Relaxed structures: Pm-3m YB6(110) on P4mm PbTiO3(100)

2 cells of YB6(110) on 3 of PbTiO3(100), with [001] along [001]; the film is strained by +1.1% and +1.1% in the plane and −0.8% along its normal. The learned potential PET-MAD placed the film on the substrate, for up to three pairs of terminations. DFT then relaxed up to 6 Å on each side of the interface, with the rest of the substrate held and the rest of the film rigid, and the same atoms of each slab alone.

The interface (48 B, 45 O, 15 Pb, 15 Ti and 8 Y atoms), relaxed in r2SCAN+rVV10:
131
Lattice="0 4.1329 0 -11.686 0 0 0 0 43.2" pbc="T T F"
O -9.741 2.581 7.027
O -5.845 2.581 7.027
O -1.95 2.581 7.027
Pb -11.676 3.959 7.039
Pb -7.781 3.959 7.039
Pb -3.886 3.959 7.039
O -9.745 0.439 8.888
O -5.849 0.439 8.888
O -1.954 0.439 8.888
Ti -9.734 2.214 8.875
Ti -5.839 2.214 8.875
Ti -1.944 2.214 8.875
O -7.793 2.579 8.907
O -3.898 2.579 8.907
O -0.002 2.579 8.907
O -9.742 2.558 10.879
O -5.847 2.558 10.879
O -1.951 2.558 10.879
Pb -11.678 4.118 10.903
Pb -7.783 4.118 10.903
Pb -3.887 4.118 10.903
O -9.738 0.443 12.813
O -5.843 0.443 12.813
O -1.948 0.443 12.813
Ti -9.738 2.231 12.813
Ti -5.843 2.231 12.813
Ti -1.948 2.231 12.813
O -7.791 2.542 12.813
O -3.895 2.542 12.813
O 0 2.542 12.813
Pb -7.791 0.016 14.76
Pb -3.895 0.016 14.76
Pb 0 0.016 14.76
O -9.738 2.542 14.76
O -5.843 2.542 14.76
O -1.948 2.542 14.76
O -9.738 0.443 16.708
O -5.843 0.443 16.708
O -1.948 0.443 16.708
Ti -9.738 2.231 16.708
Ti -5.843 2.231 16.708
Ti -1.948 2.231 16.708
O -7.791 2.542 16.708
O -3.895 2.542 16.708
O 0 2.542 16.708
Pb -7.791 0.016 18.656
Pb -3.895 0.016 18.656
Pb 0 0.016 18.656
O -9.738 2.542 18.656
O -5.843 2.542 18.656
O -1.948 2.542 18.656
O -9.742 0.435 20.627
O -5.84 0.435 20.628
O -1.947 0.475 20.626
Ti -9.731 2.236 20.613
Ti -5.85 2.236 20.613
Ti -1.947 2.262 20.576
O -7.791 2.524 20.642
O -3.887 2.565 20.607
O -0.009 2.565 20.607
Pb -11.639 0.121 22.458
Pb -3.942 0.121 22.458
Pb -7.791 0.045 22.561
O -9.822 2.463 22.565
O -5.759 2.463 22.565
O -1.947 2.621 22.56
O -9.647 0.334 24.438
O -5.935 0.334 24.439
O -1.947 0.65 24.402
Ti -1.947 2.369 24.405
Ti -9.646 2.298 24.516
Ti -5.935 2.298 24.516
O -7.79 2.399 24.454
O -3.874 2.784 24.57
O -0.021 2.784 24.571
B -9.979 0.059 25.873
B -5.6 0.059 25.874
B -11.491 3.382 25.861
B -4.089 3.382 25.86
B -2.832 3.324 26.999
B -1.062 3.324 26.999
B -8.679 3.966 26.968
B -6.901 3.966 26.968
B -1.947 0.473 27.822
B -7.789 2.67 27.81
B -7.79 1.017 27.919
B -1.948 2.121 27.921
Y -10.449 1.745 28.005
Y -5.126 1.742 28.006
B -2.818 3.434 28.735
B -1.078 3.433 28.735
B -8.668 3.862 28.731
B -6.912 3.863 28.732
B -11.592 3.651 29.878
B -9.839 3.727 29.878
B -5.743 3.729 29.881
B -3.99 3.654 29.877
B -10.73 0.807 30.746
B -4.849 0.808 30.746
Y -1.951 1.534 30.839
Y -7.806 1.683 30.802
B -10.687 2.457 30.762
B -4.89 2.458 30.762
B -11.587 3.698 31.62
B -9.843 3.704 31.622
B -5.744 3.698 31.62
B -4 3.704 31.622
B -8.671 3.702 32.741
B -2.828 3.702 32.741
B -6.912 3.701 32.751
B -1.069 3.701 32.751
B -7.792 0.81 33.572
B -1.949 0.81 33.572
Y -10.558 1.625 33.615
Y -4.715 1.625 33.615
B -7.793 2.461 33.572
B -1.95 2.461 33.572
B -8.691 3.703 34.495
B -6.913 3.704 34.496
B -2.848 3.703 34.495
B -1.07 3.704 34.496
B -11.637 3.702 35.737
B -9.809 3.704 35.733
B -5.794 3.702 35.737
B -3.966 3.704 35.733
Y -7.822 1.639 36.014
Y -1.979 1.639 36.014
B -10.719 0.871 36.245
B -4.876 0.871 36.245
B -10.724 2.402 36.244
B -4.881 2.402 36.244

The strained slab of Pm-3m YB6(110) alone (48 B and 8 Y atoms), relaxed in r2SCAN+rVV10:
56
Lattice="0 4.1329 0 -11.686 0 0 0 0 24" pbc="T T F"
B -11.45 3.703 6.899
B -9.963 3.703 6.9
B -5.607 3.703 6.899
B -4.121 3.703 6.9
B -8.648 3.701 7.787
B -6.922 3.702 7.785
B -2.805 3.701 7.786
B -1.079 3.701 7.785
Y -10.714 1.638 8.485
Y -4.87 1.638 8.486
B -7.784 0.808 8.688
B -1.941 0.808 8.688
B -7.784 2.461 8.688
B -1.941 2.461 8.688
B -8.656 3.701 9.555
B -6.914 3.701 9.555
B -2.813 3.701 9.555
B -1.071 3.701 9.555
B -11.578 3.701 10.693
B -9.838 3.7 10.691
B -5.735 3.701 10.694
B -3.995 3.7 10.691
Y -7.792 1.632 11.513
Y -1.949 1.631 11.515
B -10.708 0.808 11.561
B -4.865 0.808 11.561
B -10.706 2.461 11.561
B -4.863 2.461 11.561
B -11.583 3.698 12.429
B -9.84 3.704 12.431
B -5.74 3.698 12.429
B -3.997 3.704 12.431
B -8.668 3.702 13.55
B -6.909 3.701 13.56
B -2.825 3.702 13.55
B -1.066 3.701 13.56
B -7.789 0.81 14.381
B -1.946 0.81 14.381
Y -10.555 1.625 14.425
Y -4.712 1.625 14.425
B -7.79 2.461 14.381
B -1.947 2.461 14.381
B -8.688 3.703 15.304
B -6.91 3.703 15.305
B -2.845 3.703 15.304
B -1.067 3.703 15.305
B -11.633 3.702 16.546
B -9.806 3.704 16.542
B -5.79 3.702 16.546
B -3.963 3.704 16.542
Y -7.819 1.639 16.823
Y -1.976 1.639 16.823
B -10.716 0.871 17.054
B -4.873 0.871 17.054
B -10.721 2.402 17.053
B -4.878 2.402 17.053

The interface (48 B, 45 O, 15 Pb, 15 Ti and 8 Y atoms), relaxed in r2SCAN+rVV10:
131
Lattice="0 4.1329 0 -11.686 0 0 0 0 43.2" pbc="T T F"
O -9.741 2.581 6.734
O -5.845 2.581 6.734
O -1.95 2.581 6.734
Pb -11.676 3.959 6.746
Pb -7.781 3.959 6.746
Pb -3.886 3.959 6.746
O -9.745 0.439 8.595
O -5.849 0.439 8.595
O -1.954 0.439 8.595
Ti -9.734 2.214 8.582
Ti -5.839 2.214 8.582
Ti -1.944 2.214 8.582
O -7.793 2.579 8.614
O -3.898 2.579 8.614
O -0.002 2.579 8.614
O -9.742 2.558 10.586
O -5.847 2.558 10.586
O -1.951 2.558 10.586
Pb -11.678 4.118 10.61
Pb -7.783 4.118 10.61
Pb -3.887 4.118 10.61
O -9.738 0.443 12.52
O -5.843 0.443 12.52
O -1.948 0.443 12.52
Ti -9.738 2.231 12.52
Ti -5.843 2.231 12.52
Ti -1.948 2.231 12.52
O -7.791 2.542 12.52
O -3.895 2.542 12.52
O 0 2.542 12.52
Pb -7.791 0.016 14.468
Pb -3.895 0.016 14.468
Pb 0 0.016 14.468
O -9.738 2.542 14.468
O -5.843 2.542 14.468
O -1.948 2.542 14.468
O -9.738 0.443 16.416
O -5.843 0.443 16.416
O -1.948 0.443 16.416
Ti -9.738 2.231 16.416
Ti -5.843 2.231 16.416
Ti -1.948 2.231 16.416
O -7.791 2.542 16.416
O -3.895 2.542 16.416
O 0 2.542 16.416
Pb -7.791 0.016 18.363
Pb -3.895 0.016 18.363
Pb 0 0.016 18.363
O -9.738 2.542 18.363
O -5.843 2.542 18.363
O -1.948 2.542 18.363
O -7.794 2.508 20.224
O -9.773 0.443 20.299
O -5.83 0.448 20.32
O -1.943 0.459 20.303
Ti -9.687 2.232 20.31
Ti -5.838 2.238 20.336
Ti -1.949 2.228 20.277
O -11.68 2.553 20.348
O -3.906 2.55 20.334
Pb -11.512 0.025 22.189
Pb -7.705 0.183 22.229
O -1.98 2.548 22.226
Pb -3.961 0.051 22.325
O -9.632 2.513 22.287
O -5.997 2.5 22.283
Ti -1.8 2.256 24.016
O -11.665 2.438 23.959
O -3.935 2.466 24.041
O -6.218 0.398 24.089
O -9.398 0.429 24.185
O -2.019 0.443 24.334
Ti -9.737 2.218 24.271
Ti -5.723 2.335 24.327
O -7.875 2.45 24.807
Y -7.692 0.332 25.879
B -11.202 1.065 26.404
B -11.197 3.67 26.404
B -5.038 1.078 26.479
B -5.037 3.671 26.481
Y -2.287 0.304 26.599
B -10.246 2.368 26.747
B -6.004 2.373 26.828
B -0.398 2.366 26.91
B -4.237 2.375 27.101
B -9.036 2.379 27.988
B -7.266 2.383 27.982
B -1.379 2.373 28.244
B -3.145 2.374 28.305
B -8.121 1.144 28.893
B -8.122 3.619 28.892
Y -11.121 0.315 29.041
Y -5.014 0.318 29.119
B -2.248 1.133 29.157
B -2.248 3.613 29.157
B -8.996 2.381 29.771
B -7.232 2.382 29.764
B -3.089 2.374 30.026
B -1.36 2.374 29.976
B -10.121 2.38 31.012
B -6.073 2.38 30.997
B -4.313 2.378 31.064
B -0.174 2.378 31.051
B -11.02 1.137 31.906
B -5.177 1.137 31.906
B -11.019 3.62 31.907
B -5.176 3.62 31.907
Y -8.08 0.33 32.089
Y -2.237 0.33 32.089
B -10.147 2.38 32.77
B -6.046 2.381 32.772
B -4.304 2.38 32.77
B -0.203 2.381 32.772
B -8.958 2.383 33.887
B -7.232 2.382 33.892
B -3.115 2.383 33.887
B -1.389 2.382 33.892
B -8.098 1.144 34.757
B -2.255 1.144 34.757
B -8.097 3.622 34.759
B -2.254 3.622 34.759
Y -11.029 0.318 34.947
Y -5.186 0.318 34.947
B -8.947 2.381 35.671
B -7.251 2.383 35.674
B -3.104 2.381 35.671
B -1.408 2.383 35.674
B -10.286 2.383 36.52
B -5.911 2.383 36.523
B -4.443 2.383 36.52
B -0.068 2.383 36.523

The strained slab of Pm-3m YB6(110) alone (48 B and 8 Y atoms), relaxed in r2SCAN+rVV10:
56
Lattice="0 4.1329 0 -11.686 0 0 0 0 24" pbc="T T F"
B -10.969 1.072 6.926
B -5.126 1.072 6.926
B -10.969 3.675 6.926
B -5.126 3.675 6.926
Y -8.025 0.309 7.092
Y -2.182 0.309 7.092
B -10.044 2.373 7.377
B -6.048 2.373 7.375
B -4.201 2.373 7.377
B -0.205 2.373 7.375
B -8.95 2.375 8.668
B -7.139 2.375 8.671
B -3.107 2.375 8.668
B -1.296 2.375 8.671
Y -10.96 0.313 9.575
Y -5.117 0.313 9.575
B -8.045 1.141 9.575
B -2.202 1.141 9.575
B -8.045 3.61 9.574
B -2.202 3.61 9.574
B -8.925 2.376 10.424
B -7.165 2.377 10.426
B -3.082 2.376 10.424
B -1.323 2.377 10.426
B -10.092 2.378 11.565
B -5.998 2.378 11.566
B -4.249 2.378 11.565
B -0.155 2.378 11.566
B -10.965 1.136 12.434
B -5.122 1.136 12.434
B -10.965 3.62 12.435
B -5.122 3.62 12.435
Y -8.025 0.33 12.617
Y -2.182 0.33 12.617
B -10.093 2.38 13.297
B -5.992 2.38 13.3
B -4.25 2.38 13.297
B -0.149 2.38 13.3
B -8.903 2.383 14.415
B -7.178 2.382 14.42
B -3.061 2.383 14.415
B -1.334 2.382 14.42
B -8.044 1.143 15.284
B -2.201 1.143 15.284
B -8.043 3.621 15.287
B -2.2 3.621 15.287
Y -10.975 0.318 15.474
Y -5.132 0.318 15.474
B -8.892 2.381 16.199
B -7.196 2.382 16.202
B -3.049 2.381 16.199
B -1.353 2.382 16.202
B -10.231 2.383 17.047
B -4.388 2.383 17.047
B -5.857 2.383 17.05
B -0.014 2.383 17.05

The interface (48 B, 45 O, 15 Pb, 15 Ti and 8 Y atoms), relaxed in r2SCAN+rVV10:
131
Lattice="0 4.1329 0 -11.686 0 0 0 0 43.2" pbc="T T F"
O -11.683 2.51 6.845
O -7.788 2.51 6.845
O -3.892 2.51 6.845
O -9.738 0.468 6.955
O -5.842 0.468 6.955
O -1.947 0.468 6.955
Ti -9.741 2.236 7.034
Ti -5.845 2.236 7.034
Ti -1.95 2.236 7.034
Pb -7.791 0.076 8.698
Pb -3.896 0.076 8.698
Pb 0 0.076 8.698
O -9.738 2.512 8.843
O -5.843 2.512 8.843
O -1.948 2.512 8.843
O -9.74 0.462 10.809
O -5.844 0.462 10.809
O -1.949 0.462 10.809
Ti -9.745 2.227 10.829
Ti -5.849 2.227 10.829
Ti -1.954 2.227 10.829
O -7.79 2.549 10.806
O -3.894 2.549 10.806
O 0.001 2.549 10.806
Pb -7.791 0.016 12.742
Pb -3.895 0.016 12.742
Pb 0 0.016 12.742
O -9.738 2.542 12.742
O -5.843 2.542 12.742
O -1.948 2.542 12.742
O -9.738 0.443 14.69
O -5.843 0.443 14.69
O -1.948 0.443 14.69
Ti -9.738 2.231 14.69
Ti -5.843 2.231 14.69
Ti -1.948 2.231 14.69
O -7.791 2.542 14.69
O -3.895 2.542 14.69
O 0 2.542 14.69
Pb -7.791 0.016 16.638
Pb -3.895 0.016 16.638
Pb 0 0.016 16.638
O -9.738 2.542 16.638
O -5.843 2.542 16.638
O -1.948 2.542 16.638
O -9.738 0.443 18.585
O -5.843 0.443 18.585
O -1.948 0.443 18.585
Ti -9.738 2.231 18.585
Ti -5.843 2.231 18.585
Ti -1.948 2.231 18.585
O -7.791 2.542 18.585
O -3.895 2.542 18.585
O 0 2.542 18.585
Pb -11.636 0.011 20.545
Pb -3.898 0.01 20.514
O -5.82 2.525 20.549
O -1.973 2.526 20.544
O -9.738 2.575 20.501
Pb -7.838 0.009 20.551
O -9.745 0.436 22.399
Ti -9.735 2.225 22.504
Ti -5.848 2.233 22.465
Ti -1.943 2.234 22.455
O -7.745 2.524 22.481
O -0.049 2.527 22.468
O -3.893 2.613 22.475
O -5.772 0.457 22.567
O -2.015 0.456 22.56
Pb -3.891 0.057 24.332
O -9.76 2.59 24.3
O -5.645 2.527 24.495
O -2.123 2.527 24.493
Pb -11.576 4.076 24.513
Pb -7.897 4.041 24.572
B -5.951 2.295 25.869
B -1.789 2.303 25.857
B -7.457 2.162 26.406
B -0.291 2.168 26.406
B -4.749 2.288 27.086
B -2.974 2.29 27.097
B -10.634 2.163 27.277
B -8.802 2.16 27.272
B -3.867 1.039 27.969
B -3.869 3.517 27.992
Y -6.981 0.129 28.12
Y -0.75 0.126 28.121
B -9.715 3.409 28.138
B -9.716 0.931 28.157
B -4.745 2.262 28.865
B -2.995 2.262 28.87
B -10.587 2.179 29.009
B -8.846 2.178 29.009
B -7.652 2.207 30.11
B -5.902 2.221 30.069
B -1.844 2.221 30.074
B -0.094 2.207 30.11
Y -9.708 0.119 31.024
Y -3.865 0.162 31.028
B -6.772 0.972 30.961
B -0.968 0.973 30.962
B -6.78 3.454 30.962
B -0.962 3.454 30.964
B -7.668 2.21 31.829
B -5.925 2.216 31.831
B -1.825 2.21 31.829
B -0.082 2.216 31.831
B -10.596 2.214 32.95
B -8.837 2.213 32.959
B -4.753 2.214 32.95
B -2.994 2.213 32.959
Y -6.64 0.137 33.825
Y -0.797 0.137 33.825
B -9.718 0.973 33.781
B -3.875 0.973 33.781
B -9.716 3.455 33.781
B -3.873 3.455 33.781
B -10.616 2.215 34.704
B -8.838 2.216 34.705
B -4.773 2.215 34.704
B -2.995 2.216 34.705
B -7.718 2.214 35.946
B -5.891 2.216 35.942
B -1.875 2.214 35.946
B -0.048 2.216 35.942
Y -9.746 0.151 36.223
Y -3.904 0.151 36.223
B -6.805 0.914 36.453
B -0.963 0.914 36.453
B -6.801 3.516 36.454
B -0.958 3.516 36.454
